Relaxed structures from a DFT study of a single Mo adatom on Mo(110) with Ti in a quarter of its top layer

They can include metastable forms and reference structures, such as a clean host or a free molecule. Learned potentials proposed many of the starting structures, and made any amorphous part.

A clean slab (Mo60Ti4), relaxed in r2SCAN+rVV10 with the first 32 atoms held:
64
Lattice="10.8887 0 0 -3.6296 10.266 0 0 0 22.2" pbc="T T F"
Mo 0 0 2
Mo 2.722 0 2
Mo 5.444 0 2
Mo 8.166 0 2
Mo -0.907 2.567 2
Mo 1.815 2.567 2
Mo 4.537 2.567 2
Mo 7.259 2.567 2
Mo -1.815 5.133 2
Mo 0.907 5.133 2
Mo 3.63 5.133 2
Mo 6.352 5.133 2
Mo -2.722 7.699 2
Mo 0 7.699 2
Mo 2.722 7.699 2
Mo 5.444 7.699 2
Mo 0.907 1.283 4.223
Mo 3.63 1.283 4.223
Mo 6.352 1.283 4.223
Mo 9.074 1.283 4.223
Mo 0 3.85 4.223
Mo 2.722 3.85 4.223
Mo 5.444 3.85 4.223
Mo 8.166 3.85 4.223
Mo -0.907 6.416 4.223
Mo 1.815 6.416 4.223
Mo 4.537 6.416 4.223
Mo 7.259 6.416 4.223
Mo -1.815 8.983 4.223
Mo 0.907 8.983 4.223
Mo 3.63 8.983 4.223
Mo 6.352 8.983 4.223
Mo 1.817 2.57 6.431
Mo 7.261 2.57 6.431
Mo 3.627 5.13 6.431
Mo 9.072 5.13 6.431
Mo 0.002 7.703 6.431
Mo 5.447 7.703 6.431
Mo 1.813 10.263 6.431
Mo 7.257 10.263 6.431
Mo 2.702 0.014 6.468
Mo 8.147 0.014 6.468
Mo -0.887 2.552 6.468
Mo 4.557 2.552 6.468
Mo 0.888 5.147 6.468
Mo 6.332 5.147 6.468
Mo -2.702 7.685 6.468
Mo 2.742 7.685 6.468
Mo 3.63 1.283 8.574
Mo 9.074 1.283 8.574
Mo 0 3.85 8.574
Mo 2.722 3.85 8.573
Mo 5.444 3.85 8.574
Mo 8.166 3.85 8.573
Mo 1.815 6.416 8.574
Mo 7.259 6.416 8.574
Mo -1.815 8.983 8.574
Mo 0.907 8.983 8.573
Mo 3.63 8.983 8.574
Mo 6.352 8.983 8.573
Ti 0.907 1.283 8.653
Ti 6.352 1.283 8.653
Ti -0.907 6.416 8.653
Ti 4.537 6.416 8.653

A clean slab (Mo60Ti4), relaxed in PBEsol with the first 32 atoms held:
64
Lattice="10.8412 0 0 -3.6138 10.2212 0 0 0 22.1032" pbc="T T F"
Mo 0 0 1.991
Mo 2.71 0 1.991
Mo 5.421 0 1.991
Mo 8.131 0 1.991
Mo -0.903 2.555 1.991
Mo 1.807 2.555 1.991
Mo 4.517 2.555 1.991
Mo 7.228 2.555 1.991
Mo -1.807 5.111 1.991
Mo 0.903 5.111 1.991
Mo 3.614 5.111 1.991
Mo 6.324 5.111 1.991
Mo -2.71 7.666 1.991
Mo 0 7.666 1.991
Mo 2.71 7.666 1.991
Mo 5.421 7.666 1.991
Mo 0.903 1.278 4.204
Mo 3.614 1.278 4.204
Mo 6.324 1.278 4.204
Mo 9.034 1.278 4.204
Mo 0 3.833 4.204
Mo 2.71 3.833 4.204
Mo 5.421 3.833 4.204
Mo 8.131 3.833 4.204
Mo -0.903 6.388 4.204
Mo 1.807 6.388 4.204
Mo 4.517 6.388 4.204
Mo 7.228 6.388 4.204
Mo -1.807 8.944 4.204
Mo 0.903 8.944 4.204
Mo 3.614 8.944 4.204
Mo 6.324 8.944 4.204
Mo 2.69 0.014 6.435
Mo 8.111 0.014 6.435
Mo -0.884 2.541 6.435
Mo 4.537 2.541 6.435
Mo 1.808 2.557 6.401
Mo 7.229 2.557 6.401
Mo 0.884 5.125 6.435
Mo 3.612 5.109 6.401
Mo 6.304 5.125 6.435
Mo 9.033 5.109 6.401
Mo -2.691 7.652 6.435
Mo 0.001 7.668 6.401
Mo 2.73 7.652 6.435
Mo 5.422 7.668 6.401
Mo 1.805 10.219 6.401
Mo 7.226 10.219 6.401
Mo 3.614 1.278 8.526
Mo 9.034 1.278 8.526
Mo 0 3.833 8.526
Mo 2.71 3.833 8.524
Mo 5.421 3.833 8.526
Mo 8.131 3.833 8.524
Mo 1.807 6.388 8.526
Mo 7.228 6.388 8.526
Mo -1.807 8.944 8.526
Mo 0.903 8.944 8.524
Mo 3.614 8.944 8.526
Mo 6.324 8.944 8.524
Ti 0.903 1.278 8.604
Ti 6.324 1.278 8.604
Ti -0.903 6.388 8.604
Ti 4.517 6.388 8.604

A clean slab (Mo60Ti4), relaxed in RPBE with the first 32 atoms held:
64
Lattice="10.9981 0 0 -3.666 10.3691 0 0 0 22.4231" pbc="T T F"
Mo 0 0 2.02
Mo 2.749 0 2.02
Mo 5.499 0 2.02
Mo 8.249 0 2.02
Mo -0.916 2.592 2.02
Mo 1.833 2.592 2.02
Mo 4.583 2.592 2.02
Mo 7.332 2.592 2.02
Mo -1.833 5.185 2.02
Mo 0.916 5.185 2.02
Mo 3.666 5.185 2.02
Mo 6.416 5.185 2.02
Mo -2.749 7.777 2.02
Mo 0 7.777 2.02
Mo 2.75 7.777 2.02
Mo 5.499 7.777 2.02
Mo 0.916 1.296 4.265
Mo 3.666 1.296 4.265
Mo 6.416 1.296 4.265
Mo 9.165 1.296 4.265
Mo 0 3.888 4.265
Mo 2.749 3.888 4.265
Mo 5.499 3.888 4.265
Mo 8.249 3.888 4.265
Mo -0.916 6.481 4.265
Mo 1.833 6.481 4.265
Mo 4.582 6.481 4.265
Mo 7.332 6.481 4.265
Mo -1.833 9.073 4.265
Mo 0.916 9.073 4.265
Mo 3.666 9.073 4.265
Mo 6.416 9.073 4.265
Mo 2.728 0.015 6.534
Mo 8.227 0.015 6.534
Mo -0.895 2.577 6.534
Mo 1.835 2.595 6.495
Mo 4.604 2.577 6.534
Mo 7.334 2.595 6.495
Mo 0.895 5.2 6.534
Mo 3.664 5.181 6.495
Mo 6.394 5.2 6.534
Mo 9.163 5.181 6.495
Mo -2.728 7.761 6.534
Mo 0.002 7.78 6.495
Mo 2.771 7.761 6.534
Mo 5.501 7.78 6.495
Mo 1.831 10.366 6.495
Mo 7.33 10.366 6.495
Mo 2.749 3.888 8.649
Mo 8.249 3.888 8.649
Mo 0.916 9.073 8.649
Mo 6.416 9.073 8.649
Ti 0.916 1.296 8.741
Mo 3.666 1.296 8.651
Ti 6.416 1.296 8.741
Mo 9.165 1.296 8.651
Mo 0 3.888 8.651
Mo 5.499 3.888 8.651
Ti -0.916 6.481 8.741
Mo 1.833 6.481 8.651
Ti 4.582 6.481 8.741
Mo 7.332 6.481 8.651
Mo -1.833 9.073 8.651
Mo 3.666 9.073 8.651
